Relaxed structures from a DFT study of the reaction C (adatom) + Si (top layer) → C (top layer) + Si (adatom) (an adatom's exchange into the top layer) on clean Si0.75Ge0.25(001)-2×1, strained to the lattice of Si (−1.0%)

They can include metastable forms and reference structures, such as a clean host or a free molecule. Learned potentials proposed many of the starting structures, and made any amorphous part.

A slab (CGe27H32Si85), relaxed in r2SCAN+rVV10 with the first 64 atoms held:
145
Lattice="15.3748 0 0 0 15.3748 0 0 0 22.5" pbc="T T F"
H 1.922 0.796 6.033
H 5.766 0.796 6.033
H 9.609 0.796 6.033
H 13.453 0.758 6
H 1.922 3.047 6.033
H 5.766 3.047 6.033
H 9.609 3.047 6.033
H 13.453 3.085 6
H 1.922 4.64 6.033
H 5.766 4.64 6.033
H 9.609 4.602 6
H 13.453 4.602 6
H 1.922 6.891 6.033
H 5.766 6.891 6.033
H 9.609 6.929 6
H 13.453 6.929 6
H 1.922 8.446 6
H 5.766 8.483 6.033
H 9.609 8.483 6.033
H 13.453 8.483 6.033
H 5.766 10.735 6.033
H 9.609 10.735 6.033
H 13.453 10.735 6.033
H 1.922 10.773 6
H 1.922 12.327 6.033
H 5.766 12.327 6.033
H 9.609 12.327 6.033
H 13.453 12.327 6.033
H 1.922 14.579 6.033
H 5.766 14.579 6.033
H 9.609 14.579 6.033
H 13.453 14.579 6.033
Si 1.922 1.922 7.009
Si 5.766 1.922 7.009
Si 9.609 1.922 7.009
Ge 13.453 1.922 7.009
Si 1.922 5.766 7.009
Si 5.766 5.766 7.009
Ge 9.609 5.766 7.009
Ge 13.453 5.766 7.009
Ge 1.922 9.609 7.009
Si 5.766 9.609 7.009
Si 9.609 9.609 7.009
Si 13.453 9.609 7.009
Si 1.922 13.453 7.009
Si 5.766 13.453 7.009
Si 9.609 13.453 7.009
Si 13.453 13.453 7.009
Si 0 1.922 8.391
Ge 3.844 1.922 8.391
Si 7.687 1.922 8.391
Si 11.531 1.922 8.391
Ge 0 5.766 8.391
Si 3.844 5.766 8.391
Si 7.687 5.766 8.391
Si 11.531 5.766 8.391
Si 0 9.609 8.391
Si 3.844 9.609 8.391
Si 7.687 9.609 8.391
Si 11.531 9.609 8.391
Ge 0 13.453 8.391
Ge 3.844 13.453 8.391
Si 7.687 13.453 8.391
Si 11.531 13.453 8.391
Si 11.576 3.836 9.742
Si 7.628 3.854 9.728
Si 11.571 11.538 9.748
Si 7.628 15.368 9.743
Ge 11.545 0.003 9.792
Si 15.345 0.015 9.759
Si 15.37 3.827 9.758
Si 3.872 3.871 9.759
Si 3.862 7.691 9.758
Ge 7.65 7.676 9.819
Ge 11.521 7.684 9.796
Si 15.345 7.711 9.776
Si -0.001 11.509 9.771
Si 3.88 11.505 9.751
Si 7.72 11.537 9.754
Ge 3.857 15.372 9.844
Si 1.937 3.845 11.045
Si 1.912 7.698 11.046
Si 1.951 11.517 11.04
Si 9.533 -0.001 11.057
Ge 9.585 3.849 11.052
Si 9.661 11.553 11.08
Si 1.861 15.372 11.105
Si 13.483 3.836 11.161
Si 5.757 3.878 11.173
Si 5.712 7.677 11.24
Si 9.599 7.653 11.185
Ge 5.8 11.528 11.201
Si 5.792 15.359 11.245
Si 13.49 15.362 11.207
Ge 13.453 7.697 11.287
Ge 13.471 11.543 11.255
Si 1.906 1.937 12.398
Si 9.524 1.888 12.396
Si 1.903 5.77 12.371
Si 1.931 9.614 12.393
Si 9.657 9.631 12.427
Si 1.939 13.423 12.393
Si 9.689 13.501 12.422
Si 13.524 1.928 12.52
Si 9.611 5.722 12.521
Ge 5.713 1.957 12.612
Si 5.753 13.454 12.632
Ge 13.434 5.682 12.72
Ge 5.752 5.758 12.688
Ge 5.774 9.586 12.706
Si 13.456 9.628 12.725
Si 13.51 13.507 12.674
Si 11.479 1.905 13.611
Si 3.699 2.088 13.927
Si 3.687 5.652 13.93
Si 0.131 5.869 13.94
Si 0.114 9.516 13.934
Si 3.762 13.315 13.91
Si 0.133 13.547 13.939
Si 7.771 13.46 13.858
Ge 0.06 1.829 13.983
Si 7.848 9.539 13.965
Si 3.714 9.706 13.962
Si 11.445 9.697 13.975
Ge 7.676 2.162 14.058
Si 11.418 5.489 14.082
Ge 7.8 5.723 14.075
Ge 11.505 13.543 14.051
Ge 2.887 -0.001 14.716
Si 8.495 0.089 14.737
Si 1.023 3.866 14.715
Si 10.586 7.613 14.721
Si 2.822 7.682 14.672
Si 0.995 11.53 14.695
Si 8.784 11.538 14.689
Si 10.756 0.234 15.252
Si 10.485 3.533 15.265
Si 8.383 7.709 15.338
Si 3.243 3.863 15.432
Si 0.605 7.695 15.391
Si 10.975 11.559 15.429
C 11.298 1.953 15.454
Ge 3.283 11.533 15.543
Si 0.599 15.33 15.451
Ge 8.079 3.907 15.767

A slab (CGe27H32Si85), relaxed in r2SCAN+rVV10 with the first 64 atoms held:
145
Lattice="15.3748 0 0 0 15.3748 0 0 0 22.5" pbc="T T F"
H 1.922 0.796 6.033
H 5.766 0.796 6.033
H 9.609 0.796 6.033
H 13.453 0.758 6
H 1.922 3.047 6.033
H 5.766 3.047 6.033
H 9.609 3.047 6.033
H 13.453 3.085 6
H 1.922 4.64 6.033
H 5.766 4.64 6.033
H 9.609 4.602 6
H 13.453 4.602 6
H 1.922 6.891 6.033
H 5.766 6.891 6.033
H 9.609 6.929 6
H 13.453 6.929 6
H 1.922 8.446 6
H 5.766 8.483 6.033
H 9.609 8.483 6.033
H 13.453 8.483 6.033
H 5.766 10.735 6.033
H 9.609 10.735 6.033
H 13.453 10.735 6.033
H 1.922 10.773 6
H 1.922 12.327 6.033
H 5.766 12.327 6.033
H 9.609 12.327 6.033
H 13.453 12.327 6.033
H 1.922 14.579 6.033
H 5.766 14.579 6.033
H 9.609 14.579 6.033
H 13.453 14.579 6.033
Si 1.922 1.922 7.009
Si 5.766 1.922 7.009
Si 9.609 1.922 7.009
Ge 13.453 1.922 7.009
Si 1.922 5.766 7.009
Si 5.766 5.766 7.009
Ge 9.609 5.766 7.009
Ge 13.453 5.766 7.009
Ge 1.922 9.609 7.009
Si 5.766 9.609 7.009
Si 9.609 9.609 7.009
Si 13.453 9.609 7.009
Si 1.922 13.453 7.009
Si 5.766 13.453 7.009
Si 9.609 13.453 7.009
Si 13.453 13.453 7.009
Si 0 1.922 8.391
Ge 3.844 1.922 8.391
Si 7.687 1.922 8.391
Si 11.531 1.922 8.391
Ge 0 5.766 8.391
Si 3.844 5.766 8.391
Si 7.687 5.766 8.391
Si 11.531 5.766 8.391
Si 0 9.609 8.391
Si 3.844 9.609 8.391
Si 7.687 9.609 8.391
Si 11.531 9.609 8.391
Ge 0 13.453 8.391
Ge 3.844 13.453 8.391
Si 7.687 13.453 8.391
Si 11.531 13.453 8.391
Si 7.609 3.856 9.749
Si 3.869 7.681 9.728
Si 7.677 11.523 9.742
Si 11.554 11.537 9.726
Si 15.349 0.026 9.782
Si 15.328 3.814 9.766
Si 3.852 3.87 9.781
Si 11.54 3.852 9.753
Si 0.019 7.716 9.761
Ge 7.669 7.687 9.789
Ge 11.579 7.679 9.77
Si 3.834 11.516 9.75
Si 15.361 11.511 9.756
Si 7.68 15.372 9.776
Ge 11.558 15.368 9.819
Ge 3.916 15.366 9.851
Si 1.954 7.698 11.047
Si 9.629 11.535 11.022
Si 1.908 0.01 11.079
Si 1.891 3.836 11.052
Ge 9.558 3.876 11.104
Si 9.646 7.695 11.101
Si 1.908 11.537 11.056
Si 9.578 15.347 11.146
Si 13.428 3.795 11.182
Si 5.74 3.854 11.218
Si 5.718 7.656 11.172
Ge 5.742 11.571 11.187
Ge 13.455 11.558 11.208
Si 13.494 0.004 11.264
Ge 13.519 7.726 11.255
Si 5.853 15.33 11.286
Si 1.906 1.925 12.401
Si 1.901 5.766 12.368
Si 1.919 9.616 12.392
Si 9.705 9.627 12.369
Si 9.618 13.391 12.444
Si 1.931 13.464 12.394
Si 9.567 1.915 12.458
Si 9.538 5.844 12.505
Si 13.403 1.928 12.641
Ge 13.511 5.707 12.636
Ge 5.671 9.571 12.58
Ge 5.732 1.925 12.668
Ge 5.731 5.786 12.686
Si 13.485 9.658 12.678
Si 5.819 13.427 12.722
Si 13.482 13.477 12.666
Si 7.777 9.55 13.642
Si 3.692 1.821 13.948
Si 11.41 1.862 13.935
Si 11.483 5.764 13.907
Si 3.675 5.872 13.93
Si 0.113 9.746 13.937
Si 0.11 13.334 13.923
Si 3.759 13.585 13.909
Ge 0.044 2.023 13.966
Si 0.145 5.645 13.955
Si 3.7 9.456 13.953
Si 11.523 9.841 13.972
Si 7.83 13.179 14.029
Ge 11.457 13.409 13.979
Ge 7.756 2.008 14.063
Ge 7.748 5.863 14.148
Si 2.819 3.845 14.676
Si 0.974 7.702 14.664
Si 10.748 7.802 14.705
Ge 2.871 11.537 14.736
Si 0.978 15.345 14.699
Si 8.695 15.275 14.711
Si 10.477 3.847 14.754
Si 8.827 11.25 15.209
Si 8.512 7.951 15.32
Si 10.909 15.371 15.305
Si 3.183 7.664 15.409
Si 0.571 11.543 15.433
Si 0.62 3.867 15.461
C 8.004 9.691 15.469
Si 11.174 11.567 15.545
Ge 3.267 15.37 15.534
Ge 8.246 3.893 15.7

A slab (CGe27H32Si85), relaxed in r2SCAN+rVV10 with the first 64 atoms held:
145
Lattice="15.3748 0 0 0 15.3748 0 0 0 22.5" pbc="T T F"
H 1.922 0.796 6.033
H 5.766 0.796 6.033
H 9.609 0.796 6.033
H 13.453 0.758 6
H 1.922 3.047 6.033
H 5.766 3.047 6.033
H 9.609 3.047 6.033
H 13.453 3.085 6
H 1.922 4.64 6.033
H 5.766 4.64 6.033
H 9.609 4.602 6
H 13.453 4.602 6
H 1.922 6.891 6.033
H 5.766 6.891 6.033
H 9.609 6.929 6
H 13.453 6.929 6
H 1.922 8.446 6
H 5.766 8.483 6.033
H 9.609 8.483 6.033
H 13.453 8.483 6.033
H 5.766 10.735 6.033
H 9.609 10.735 6.033
H 13.453 10.735 6.033
H 1.922 10.773 6
H 1.922 12.327 6.033
H 5.766 12.327 6.033
H 9.609 12.327 6.033
H 13.453 12.327 6.033
H 1.922 14.579 6.033
H 5.766 14.579 6.033
H 9.609 14.579 6.033
H 13.453 14.579 6.033
Si 1.922 1.922 7.009
Si 5.766 1.922 7.009
Si 9.609 1.922 7.009
Ge 13.453 1.922 7.009
Si 1.922 5.766 7.009
Si 5.766 5.766 7.009
Ge 9.609 5.766 7.009
Ge 13.453 5.766 7.009
Ge 1.922 9.609 7.009
Si 5.766 9.609 7.009
Si 9.609 9.609 7.009
Si 13.453 9.609 7.009
Si 1.922 13.453 7.009
Si 5.766 13.453 7.009
Si 9.609 13.453 7.009
Si 13.453 13.453 7.009
Si 0 1.922 8.391
Ge 3.844 1.922 8.391
Si 7.687 1.922 8.391
Si 11.531 1.922 8.391
Ge 0 5.766 8.391
Si 3.844 5.766 8.391
Si 7.687 5.766 8.391
Si 11.531 5.766 8.391
Si 0 9.609 8.391
Si 3.844 9.609 8.391
Si 7.687 9.609 8.391
Si 11.531 9.609 8.391
Ge 0 13.453 8.391
Ge 3.844 13.453 8.391
Si 7.687 13.453 8.391
Si 11.531 13.453 8.391
Si 7.619 3.837 9.716
Si 11.55 3.84 9.732
Si 0.009 7.724 9.749
Si 7.647 11.526 9.747
Si 11.537 11.532 9.732
Si 0.006 0.032 9.796
Si 7.66 0.008 9.776
Ge 11.589 -0.001 9.796
Si 15.308 3.812 9.762
Si 3.829 3.872 9.774
Si 3.884 7.688 9.751
Ge 7.693 7.693 9.777
Ge 11.575 7.686 9.778
Si 3.844 11.501 9.774
Si 15.372 11.496 9.785
Ge 3.898 0 9.856
Si 1.857 3.842 11.048
Ge 9.57 3.84 11.044
Si 1.934 7.703 11.034
Si 9.593 11.53 11.016
Si 1.924 0.047 11.143
Si 9.599 0.004 11.079
Si 5.753 3.82 11.143
Si 9.643 7.683 11.123
Si 1.931 11.507 11.109
Si 13.409 3.783 11.184
Si 5.777 7.709 11.177
Ge 13.434 11.537 11.22
Si 5.82 0.007 11.295
Si 13.514 0.001 11.251
Ge 13.524 7.707 11.253
Ge 5.74 11.552 11.253
Si 1.836 5.787 12.343
Si 9.593 1.91 12.43
Si 9.625 5.76 12.441
Si 9.635 9.637 12.389
Si 9.592 13.436 12.361
Si 1.944 13.459 12.416
Si 1.938 1.985 12.466
Ge 5.856 5.757 12.529
Si 1.972 9.556 12.468
Si 13.421 1.908 12.636
Ge 13.449 5.693 12.644
Ge 5.692 1.982 12.704
Ge 5.796 9.555 12.72
Si 13.448 9.632 12.687
Si 5.785 13.482 12.709
Si 13.512 13.469 12.654
Si 3.771 5.791 13.606
Si 11.429 1.821 13.917
Si 11.441 9.494 13.941
Si 0.086 9.702 13.928
Si 0.129 13.326 13.94
Si 7.821 13.333 13.929
Ge 11.461 13.548 13.921
Si 3.756 13.614 13.944
Ge 0.042 2.026 13.982
Ge 7.761 2.054 14.032
Si 0.06 5.545 13.974
Ge 7.795 5.669 14.04
Si 11.439 5.835 13.952
Si 7.866 9.74 13.96
Si 3.665 2.113 14.056
Si 3.781 9.341 14.062
Si 10.582 3.826 14.735
Si 0.706 7.619 14.713
Si 8.745 7.722 14.698
Si 10.537 11.504 14.695
Si 0.99 15.358 14.703
Si 8.694 15.365 14.672
Ge 2.917 11.495 14.784
Si 2.77 4.117 15.173
Si 2.955 7.414 15.279
Si 10.913 0.023 15.402
C 3.558 5.708 15.434
Si 10.969 7.673 15.395
Si 0.606 11.503 15.4
Si 8.316 11.548 15.437
Ge 3.259 0.103 15.51
Si 0.419 3.838 15.57
Ge 8.322 3.847 15.698

A slab (CGe27H32Si85), relaxed in r2SCAN+rVV10 with the first 64 atoms held:
145
Lattice="15.3748 0 0 0 15.3748 0 0 0 22.5" pbc="T T F"
H 1.922 0.796 6.033
H 5.766 0.796 6.033
H 9.609 0.796 6.033
H 13.453 0.758 6
H 1.922 3.047 6.033
H 5.766 3.047 6.033
H 9.609 3.047 6.033
H 13.453 3.085 6
H 1.922 4.64 6.033
H 5.766 4.64 6.033
H 9.609 4.602 6
H 13.453 4.602 6
H 1.922 6.891 6.033
H 5.766 6.891 6.033
H 9.609 6.929 6
H 13.453 6.929 6
H 1.922 8.446 6
H 5.766 8.483 6.033
H 9.609 8.483 6.033
H 13.453 8.483 6.033
H 5.766 10.735 6.033
H 9.609 10.735 6.033
H 13.453 10.735 6.033
H 1.922 10.773 6
H 1.922 12.327 6.033
H 5.766 12.327 6.033
H 9.609 12.327 6.033
H 13.453 12.327 6.033
H 1.922 14.579 6.033
H 5.766 14.579 6.033
H 9.609 14.579 6.033
H 13.453 14.579 6.033
Si 1.922 1.922 7.009
Si 5.766 1.922 7.009
Si 9.609 1.922 7.009
Ge 13.453 1.922 7.009
Si 1.922 5.766 7.009
Si 5.766 5.766 7.009
Ge 9.609 5.766 7.009
Ge 13.453 5.766 7.009
Ge 1.922 9.609 7.009
Si 5.766 9.609 7.009
Si 9.609 9.609 7.009
Si 13.453 9.609 7.009
Si 1.922 13.453 7.009
Si 5.766 13.453 7.009
Si 9.609 13.453 7.009
Si 13.453 13.453 7.009
Si 0 1.922 8.391
Ge 3.844 1.922 8.391
Si 7.687 1.922 8.391
Si 11.531 1.922 8.391
Ge 0 5.766 8.391
Si 3.844 5.766 8.391
Si 7.687 5.766 8.391
Si 11.531 5.766 8.391
Si 0 9.609 8.391
Si 3.844 9.609 8.391
Si 7.687 9.609 8.391
Si 11.531 9.609 8.391
Ge 0 13.453 8.391
Ge 3.844 13.453 8.391
Si 7.687 13.453 8.391
Si 11.531 13.453 8.391
Si 7.628 3.839 9.726
Si 11.579 3.851 9.74
Si 0 7.723 9.746
Si 3.85 7.689 9.746
Si 7.66 0.01 9.785
Ge 11.541 0.003 9.81
Si 15.314 0.03 9.791
Si 15.371 3.808 9.757
Si 3.874 3.863 9.759
Ge 7.616 7.694 9.776
Ge 11.525 7.684 9.779
Si 3.879 11.512 9.751
Si 7.721 11.522 9.754
Si 11.569 11.524 9.75
Si 15.373 11.501 9.773
Ge 3.87 15.37 9.857
Si 1.938 3.832 11.045
Ge 9.587 3.839 11.046
Si 1.916 7.694 11.049
Si 1.951 11.521 11.04
Si 9.573 0.035 11.143
Si 9.557 7.691 11.096
Si 9.659 11.502 11.085
Si 1.857 15.368 11.102
Si 5.759 3.82 11.173
Si 13.484 3.787 11.16
Si 5.7 7.681 11.208
Ge 13.496 7.741 11.215
Ge 5.8 11.575 11.2
Si 13.446 0.031 11.279
Ge 13.468 11.523 11.258
Si 5.803 15.365 11.277
Si 1.908 1.928 12.402
Si 1.909 5.76 12.366
Si 9.539 5.788 12.402
Si 1.932 9.614 12.387
Si 1.936 13.424 12.401
Si 9.63 13.44 12.4
Si 9.596 1.958 12.502
Si 9.715 9.566 12.458
Ge 5.702 5.739 12.615
Ge 13.572 5.718 12.561
Ge 5.718 9.602 12.639
Ge 5.771 1.941 12.689
Si 13.386 1.968 12.674
Si 13.458 9.6 12.744
Si 5.804 13.468 12.694
Si 13.504 13.484 12.662
Si 11.482 5.793 13.633
Si 3.707 2.079 13.931
Si 3.686 5.644 13.925
Si 0.151 5.874 13.945
Si 0.127 9.515 13.929
Si 7.774 9.59 13.874
Si 3.768 13.329 13.913
Si 0.117 13.547 13.945
Si 7.836 13.519 13.947
Ge 0.048 1.834 13.971
Si 11.423 2.213 14.039
Si 3.709 9.72 13.96
Ge 11.478 13.39 13.963
Ge 7.806 1.97 14.078
Ge 7.683 5.54 14.053
Si 11.472 9.529 14.072
Ge 2.872 0.002 14.728
Si 10.557 0.115 14.715
Si 1.023 3.861 14.716
Si 2.84 7.686 14.658
Si 0.994 11.537 14.695
Si 8.78 11.518 14.681
Si 8.505 7.606 14.762
Si 10.769 7.484 15.246
Si 10.493 4.172 15.276
Si 3.245 3.86 15.43
Si 0.628 7.701 15.39
Si 10.969 11.467 15.418
Si 0.579 15.338 15.45
Si 8.355 15.351 15.351
C 11.294 5.756 15.471
Ge 3.283 11.545 15.543
Ge 8.084 3.788 15.763

A slab (CGe27H32Si85), relaxed in r2SCAN+rVV10 with the first 64 atoms held:
145
Lattice="15.3748 0 0 0 15.3748 0 0 0 22.5" pbc="T T F"
H 1.922 0.796 6.033
H 5.766 0.796 6.033
H 9.609 0.796 6.033
H 13.453 0.758 6
H 1.922 3.047 6.033
H 5.766 3.047 6.033
H 9.609 3.047 6.033
H 13.453 3.085 6
H 1.922 4.64 6.033
H 5.766 4.64 6.033
H 9.609 4.602 6
H 13.453 4.602 6
H 1.922 6.891 6.033
H 5.766 6.891 6.033
H 9.609 6.929 6
H 13.453 6.929 6
H 1.922 8.446 6
H 5.766 8.483 6.033
H 9.609 8.483 6.033
H 13.453 8.483 6.033
H 5.766 10.735 6.033
H 9.609 10.735 6.033
H 13.453 10.735 6.033
H 1.922 10.773 6
H 1.922 12.327 6.033
H 5.766 12.327 6.033
H 9.609 12.327 6.033
H 13.453 12.327 6.033
H 1.922 14.579 6.033
H 5.766 14.579 6.033
H 9.609 14.579 6.033
H 13.453 14.579 6.033
Si 1.922 1.922 7.009
Si 5.766 1.922 7.009
Si 9.609 1.922 7.009
Ge 13.453 1.922 7.009
Si 1.922 5.766 7.009
Si 5.766 5.766 7.009
Ge 9.609 5.766 7.009
Ge 13.453 5.766 7.009
Ge 1.922 9.609 7.009
Si 5.766 9.609 7.009
Si 9.609 9.609 7.009
Si 13.453 9.609 7.009
Si 1.922 13.453 7.009
Si 5.766 13.453 7.009
Si 9.609 13.453 7.009
Si 13.453 13.453 7.009
Si 0 1.922 8.391
Ge 3.844 1.922 8.391
Si 7.687 1.922 8.391
Si 11.531 1.922 8.391
Ge 0 5.766 8.391
Si 3.844 5.766 8.391
Si 7.687 5.766 8.391
Si 11.531 5.766 8.391
Si 0 9.609 8.391
Si 3.844 9.609 8.391
Si 7.687 9.609 8.391
Si 11.531 9.609 8.391
Ge 0 13.453 8.391
Ge 3.844 13.453 8.391
Si 7.687 13.453 8.391
Si 11.531 13.453 8.391
Si 7.594 3.842 9.724
Si 11.55 3.848 9.741
Si 0.038 7.721 9.747
Si 3.89 7.691 9.744
Si 11.537 11.523 9.748
Si 7.697 0.008 9.781
Ge 11.579 0.004 9.809
Si 15.345 0.031 9.789
Si 15.34 3.806 9.754
Si 3.834 3.863 9.765
Ge 7.652 7.697 9.776
Ge 11.565 7.684 9.784
Si 3.845 11.511 9.76
Si 7.679 11.521 9.758
Si 15.342 11.502 9.775
Ge 3.911 15.37 9.842
Ge 9.546 3.85 11.041
Si 1.965 7.697 11.046
Si 1.909 0.011 11.079
Si 9.617 0.045 11.138
Si 1.888 3.835 11.056
Si 9.6 7.705 11.099
Si 1.907 11.535 11.053
Si 9.618 11.513 11.074
Si 5.718 3.826 11.174
Si 13.452 3.776 11.155
Si 5.746 7.691 11.21
Ge 13.546 7.727 11.224
Ge 5.753 11.563 11.221
Si 13.49 0.03 11.284
Ge 13.422 11.521 11.257
Si 5.847 15.35 11.262
Si 1.911 1.922 12.405
Si 1.916 5.768 12.373
Si 9.555 5.8 12.395
Si 1.931 9.616 12.388
Si 9.611 13.446 12.388
Si 1.93 13.461 12.391
Si 9.635 1.972 12.491
Si 9.672 9.588 12.466
Ge 5.711 5.747 12.611
Ge 13.588 5.698 12.564
Ge 5.742 1.926 12.655
Si 13.379 1.96 12.681
Ge 5.764 9.592 12.679
Si 13.478 9.591 12.74
Si 5.802 13.468 12.7
Si 13.502 13.479 12.663
Si 11.496 5.755 13.63
Si 3.706 1.817 13.94
Si 3.699 5.859 13.923
Si 3.717 9.459 13.947
Si 0.138 9.723 13.948
Si 7.817 9.707 13.946
Si 0.121 13.335 13.931
Si 7.836 13.318 13.944
Si 3.755 13.592 13.909
Ge 0.046 2.032 13.967
Ge 7.767 2.034 14.036
Si 11.406 2.096 14.035
Si 0.161 5.64 13.965
Ge 7.701 5.575 14.031
Ge 11.467 13.564 13.959
Si 11.497 9.384 14.06
Si 2.835 3.837 14.672
Si 1.012 7.685 14.675
Ge 2.877 11.536 14.735
Si 10.577 11.461 14.747
Si 0.981 15.355 14.701
Si 8.702 15.356 14.688
Si 8.437 7.653 14.776
Si 10.56 4.109 15.234
Si 10.695 7.428 15.283
Si 10.903 0.119 15.364
Si 3.227 7.657 15.405
Si 0.579 11.536 15.432
Si 8.343 11.507 15.405
Ge 3.27 0 15.534
Si 0.639 3.863 15.467
C 11.297 5.731 15.462
Ge 8.134 3.815 15.74

A slab (CGe27H32Si85), relaxed in r2SCAN+rVV10 with the first 64 atoms held:
145
Lattice="15.3748 0 0 0 15.3748 0 0 0 22.5" pbc="T T F"
H 1.922 0.796 6.033
H 5.766 0.796 6.033
H 9.609 0.796 6.033
H 13.453 0.758 6
H 1.922 3.047 6.033
H 5.766 3.047 6.033
H 9.609 3.047 6.033
H 13.453 3.085 6
H 1.922 4.64 6.033
H 5.766 4.64 6.033
H 9.609 4.602 6
H 13.453 4.602 6
H 1.922 6.891 6.033
H 5.766 6.891 6.033
H 9.609 6.929 6
H 13.453 6.929 6
H 1.922 8.446 6
H 5.766 8.483 6.033
H 9.609 8.483 6.033
H 13.453 8.483 6.033
H 5.766 10.735 6.033
H 9.609 10.735 6.033
H 13.453 10.735 6.033
H 1.922 10.773 6
H 1.922 12.327 6.033
H 5.766 12.327 6.033
H 9.609 12.327 6.033
H 13.453 12.327 6.033
H 1.922 14.579 6.033
H 5.766 14.579 6.033
H 9.609 14.579 6.033
H 13.453 14.579 6.033
Si 1.922 1.922 7.009
Si 5.766 1.922 7.009
Si 9.609 1.922 7.009
Ge 13.453 1.922 7.009
Si 1.922 5.766 7.009
Si 5.766 5.766 7.009
Ge 9.609 5.766 7.009
Ge 13.453 5.766 7.009
Ge 1.922 9.609 7.009
Si 5.766 9.609 7.009
Si 9.609 9.609 7.009
Si 13.453 9.609 7.009
Si 1.922 13.453 7.009
Si 5.766 13.453 7.009
Si 9.609 13.453 7.009
Si 13.453 13.453 7.009
Si 0 1.922 8.391
Ge 3.844 1.922 8.391
Si 7.687 1.922 8.391
Si 11.531 1.922 8.391
Ge 0 5.766 8.391
Si 3.844 5.766 8.391
Si 7.687 5.766 8.391
Si 11.531 5.766 8.391
Si 0 9.609 8.391
Si 3.844 9.609 8.391
Si 7.687 9.609 8.391
Si 11.531 9.609 8.391
Ge 0 13.453 8.391
Ge 3.844 13.453 8.391
Si 7.687 13.453 8.391
Si 11.531 13.453 8.391
Si 7.605 3.847 9.731
Si 11.54 3.834 9.719
Si 3.908 7.696 9.738
Si 7.649 11.53 9.741
Si 7.669 -0.001 9.755
Ge 11.589 0.004 9.803
Si 15.352 0.032 9.783
Si 15.332 3.82 9.774
Si 3.852 3.857 9.756
Si 0.038 7.71 9.767
Ge 7.685 7.687 9.791
Ge 11.563 7.695 9.764
Si 3.821 11.503 9.783
Si 11.549 11.525 9.752
Si 15.356 11.501 9.783
Ge 3.878 0.006 9.859
Si 1.916 3.83 11.043
Ge 9.568 3.838 11.043
Si 1.995 7.695 11.044
Si 9.591 11.519 11.02
Si 1.876 0.026 11.129
Si 9.644 7.681 11.125
Si 1.891 11.493 11.116
Si 9.593 15.369 11.075
Si 13.399 3.787 11.156
Si 5.731 3.855 11.179
Si 5.768 7.72 11.204
Ge 13.506 7.742 11.218
Ge 5.741 11.56 11.23
Si 13.514 0.011 11.275
Ge 13.45 11.503 11.266
Si 5.833 15.347 11.251
Si 1.987 5.748 12.345
Si 9.578 1.902 12.417
Si 9.617 5.755 12.443
Si 9.632 9.629 12.403
Si 9.583 13.429 12.36
Si 1.904 13.457 12.414
Si 1.854 1.972 12.464
Si 1.902 9.558 12.465
Ge 5.742 1.933 12.625
Si 13.393 1.949 12.65
Ge 13.356 5.719 12.56
Ge 5.755 5.791 12.613
Ge 5.772 9.599 12.707
Si 5.773 13.478 12.698
Si 13.501 13.468 12.663
Si 13.504 9.583 12.767
Si 0.067 5.736 13.631
Si 3.717 1.846 13.921
Si 11.395 1.835 13.915
Si 7.809 13.334 13.926
Si 3.728 13.607 13.92
Ge 11.448 13.553 13.923
Ge 7.754 2.05 14.029
Ge 7.777 5.696 14.015
Si 11.425 5.862 13.977
Si 3.778 5.992 13.953
Si 3.729 9.458 13.979
Si 11.446 9.49 13.95
Si 7.839 9.751 13.958
Si 0.104 13.329 13.961
Ge 15.355 2.148 14.08
Si 0.149 9.467 14.054
Si 3.097 3.931 14.681
Si 10.559 3.853 14.726
Si 8.726 7.743 14.703
Ge 2.873 11.532 14.74
Si 10.536 11.501 14.693
Si 8.688 15.361 14.67
Si 0.943 0.024 14.755
Si 1.053 7.445 15.175
Si 0.873 4.142 15.329
Si 10.905 0.03 15.406
Si 10.946 7.693 15.42
Si 0.595 11.452 15.387
Si 8.315 11.553 15.432
Ge 3.249 0.04 15.524
C 0.277 5.85 15.459
Si 3.409 7.705 15.536
Ge 8.293 3.87 15.676
